Relaxed point defects in Cu2GeO3 (Cc)

Each is one defect in a periodic cell, named by the atoms that it adds and removes. Nearby atoms may have rearranged, and its site needn't be the most stable one. Unless it was free, the lattice is the bulk crystal's, which may come from another functional.

As in place of one Ge atom (AsCu24Ge11O36, charge +1), loosely relaxed in r2SCAN:
72
Lattice="-6.5816 -5.3235 -5.1159 -6.5816 5.3235 -5.1159 3.294 0 -10.2107" pbc="T T T"
As -8.276 0.756 -18.337
O -8.031 0.434 -16.461
O -5.09 -0.797 -15.807
O -5.376 2.913 -15.556
Ge -8.948 -0.825 -15.539
Ge -3.382 -0.768 -15.354
Cu -6.712 1.385 -15.342
Cu -3.918 -3.767 -15.062
Cu -5.834 -2.052 -14.622
Cu -2.941 3.21 -14.597
O -8.776 -0.366 -13.785
O -3.313 -0.297 -13.616
O -6.043 0.854 -13.448
O -3.56 -4.364 -13.189
O -0.943 -2.978 -13.022
O -6.254 -2.941 -13.034
O -3.507 2.502 -12.99
Ge -9.755 0.881 -12.903
Ge -4.381 0.982 -12.861
Cu -4.186 4.401 -12.786
Cu -7.436 -1.344 -12.694
Cu -1.999 -1.373 -12.562
Cu -6.764 2.026 -12.167
Cu -1.09 2.135 -12.138
Cu -4.046 -3.143 -11.925
O -9.493 0.339 -11.199
O 1.412 0.414 -11.072
O -4.179 0.496 -11.112
O -6.806 -0.844 -10.799
O -1.311 -0.785 -10.793
O -4.098 4.546 -10.773
O -6.929 2.869 -10.505
O -1.478 2.979 -10.525
O -4.218 -2.314 -10.297
Ge -10.274 -1.071 -10.338
Ge 0.384 -0.868 -10.293
Ge -5.123 -0.801 -10.273
Cu -8.117 1.184 -10.055
Cu -2.601 1.351 -10.15
Cu -5.509 -3.953 -10.035
Cu -7.409 -2.165 -9.575
Cu -2.01 -2.107 -9.625
Cu -4.725 3.289 -9.54
O -9.958 -0.719 -8.631
O -4.966 -0.379 -8.52
O 0.523 -0.448 -8.546
O -2.144 0.575 -8.336
O -4.895 -4.495 -8.167
O -7.551 0.944 -8.184
O -7.6 -3.025 -7.918
O -2.307 -2.913 -7.946
O -4.918 2.43 -7.909
Ge -0.482 0.825 -7.754
Ge -5.857 0.965 -7.707
Cu -3.47 -1.295 -7.519
Cu -8.762 -1.352 -7.386
Cu -6.143 4.186 -7.438
Cu -2.824 1.991 -7.274
Cu -8.25 2.14 -6.955
Cu -5.538 -3.219 -6.928
O -0.327 0.409 -5.986
O -5.695 0.51 -5.958
O -2.951 -0.881 -5.589
O -2.81 2.76 -5.57
O -5.411 4.262 -5.649
O -5.863 -2.317 -5.323
Ge -1.219 -0.952 -5.181
Cu -3.855 1.046 -5.115
Cu -3.686 -2.11 -4.357
O -1.072 -0.518 -3.424
O -3.674 0.882 -3.127
Ge -1.987 0.839 -2.618

As in place of one Ge atom (AsCu24Ge11O36, charge -1), loosely relaxed in r2SCAN:
72
Lattice="-6.5816 -5.3235 -5.1159 -6.5816 5.3235 -5.1159 3.294 0 -10.2107" pbc="T T T"
As -7.824 1.234 -17.979
O -7.939 0.431 -16.227
O -5.05 -0.98 -15.921
Cu -6.447 1.417 -15.488
O -5.195 2.844 -15.476
Ge -3.377 -0.954 -15.39
Ge -8.905 -0.889 -15.443
Cu -3.745 -4.265 -15.024
Cu -3.15 3.192 -14.689
Cu -5.741 -2.169 -14.64
O -8.833 -0.449 -13.665
O -3.298 -0.495 -13.63
O -5.988 0.716 -13.45
O -2.938 -4.324 -13.289
O -6.073 -2.989 -13
O -3.403 2.312 -13.028
Ge -4.325 0.823 -12.869
Ge -9.795 0.861 -12.859
Cu -1.629 -0.947 -12.72
Cu -4.713 3.87 -12.697
Cu -7.364 -1.357 -12.649
O 0.317 -1.234 -12.473
Cu -6.669 1.983 -12.215
Cu -1.133 2.175 -12.073
Cu -3.778 -3.228 -12.033
O -4.182 0.364 -11.113
O -9.689 0.466 -11.081
O 1.398 0.491 -11.037
O -4.004 4.392 -10.861
O -6.829 -0.943 -10.733
O -1.382 -0.739 -10.583
Ge 0.411 -0.987 -10.521
O -6.927 2.814 -10.547
O -4.228 -2.442 -10.399
O -1.425 2.923 -10.402
Ge -5.129 -0.933 -10.273
Cu -5.522 -3.991 -10.152
Ge -10.621 -0.852 -10.227
Cu -2.527 1.143 -10.182
Cu -8.329 1.358 -9.976
Cu -4.693 3.155 -9.616
Cu -7.47 -2.228 -9.493
Cu -2.002 -1.981 -9.357
O 0.566 -0.489 -8.672
O -10.435 -0.383 -8.48
O -5.003 -0.444 -8.523
O -4.903 -4.528 -8.239
O -7.639 0.899 -8.15
O -2.102 0.892 -8.192
O -7.811 -3.118 -7.893
Ge -0.372 0.804 -7.854
O -5.019 2.386 -7.933
O -2.304 -2.965 -7.82
Ge -5.936 0.905 -7.733
Cu -5.949 4.2 -7.653
Cu -9.047 -1.512 -7.562
Cu -8.584 2.454 -7.602
Cu -3.619 -1.307 -7.382
Cu -5.706 -3.249 -7.039
Cu -2.731 2.121 -6.934
O -0.237 0.298 -6.115
O -5.808 0.445 -5.982
O -5.724 4.523 -5.637
O -2.928 -1.018 -5.544
O -5.661 -2.396 -5.337
Ge -1.201 -0.975 -5.256
O -3.109 2.998 -5.342
Cu -4.415 1.45 -5.025
Cu -3.822 -2.38 -4.332
O -0.892 -0.351 -3.6
O -3.772 1.059 -3.188
Ge -2.124 0.615 -2.649

As in place of one Ge atom (AsCu24Ge11O36, atomic moments summing to 1 μB), loosely relaxed in r2SCAN:
72
Lattice="-6.5816 -5.3235 -5.1159 -6.5816 5.3235 -5.1159 3.294 0 -10.2107" pbc="T T T"
As -8.32 0.697 -18.354
O -8.056 0.429 -16.46
O -5.096 -0.785 -15.796
O -5.38 2.909 -15.559
Ge -8.964 -0.827 -15.539
Cu -6.738 1.391 -15.354
Ge -3.391 -0.766 -15.337
Cu -3.92 -3.763 -15.067
Cu -5.858 -2.056 -14.64
Cu -2.896 3.18 -14.601
O -8.771 -0.357 -13.793
O -3.313 -0.296 -13.6
O -6.039 0.86 -13.453
O -3.572 -4.313 -13.172
O -6.272 -2.96 -13.06
O -0.965 -3.042 -13.04
O -3.492 2.497 -12.991
Ge -9.739 0.899 -12.912
Ge -4.384 0.988 -12.853
Cu -4.158 4.408 -12.819
Cu -7.449 -1.369 -12.708
Cu -2.022 -1.436 -12.569
Cu -6.761 2.025 -12.167
Cu -1.065 2.123 -12.124
Cu -4.037 -3.098 -11.898
O -9.49 0.331 -11.222
O 1.426 0.408 -11.069
O -4.204 0.507 -11.102
O -6.818 -0.848 -10.805
O -1.296 -0.763 -10.817
O -4.112 4.536 -10.777
O -6.923 2.873 -10.503
O -1.486 2.979 -10.527
Ge -10.24 -1.097 -10.357
O -4.217 -2.294 -10.267
Ge 0.384 -0.87 -10.289
Ge -5.145 -0.796 -10.261
Cu -2.645 1.39 -10.16
Cu -5.518 -3.983 -10.05
Cu -8.153 1.211 -10.078
Cu -7.399 -2.182 -9.578
Cu -2.004 -2.056 -9.615
Cu -4.726 3.265 -9.546
O -9.859 -0.721 -8.69
O 0.531 -0.457 -8.541
O -4.994 -0.374 -8.508
O -2.151 0.547 -8.363
O -4.878 -4.471 -8.184
O -7.56 0.961 -8.207
O -7.579 -3.02 -7.903
O -2.295 -2.892 -7.94
O -4.906 2.416 -7.907
Ge -0.499 0.809 -7.766
Ge -5.878 0.975 -7.7
Cu -3.508 -1.289 -7.515
Cu -8.767 -1.349 -7.37
Cu -6.154 4.166 -7.442
Cu -2.832 1.965 -7.304
Cu -8.278 2.128 -6.962
Cu -5.5 -3.191 -6.938
O -0.346 0.401 -5.999
O -5.722 0.523 -5.948
O -5.377 4.22 -5.674
O -2.959 -0.889 -5.571
O -2.777 2.735 -5.597
O -5.865 -2.308 -5.328
Ge -1.23 -0.957 -5.178
Cu -3.903 1.077 -5.119
Cu -3.687 -2.136 -4.349
O -1.065 -0.511 -3.425
O -3.649 0.892 -3.131
Ge -1.969 0.847 -2.613
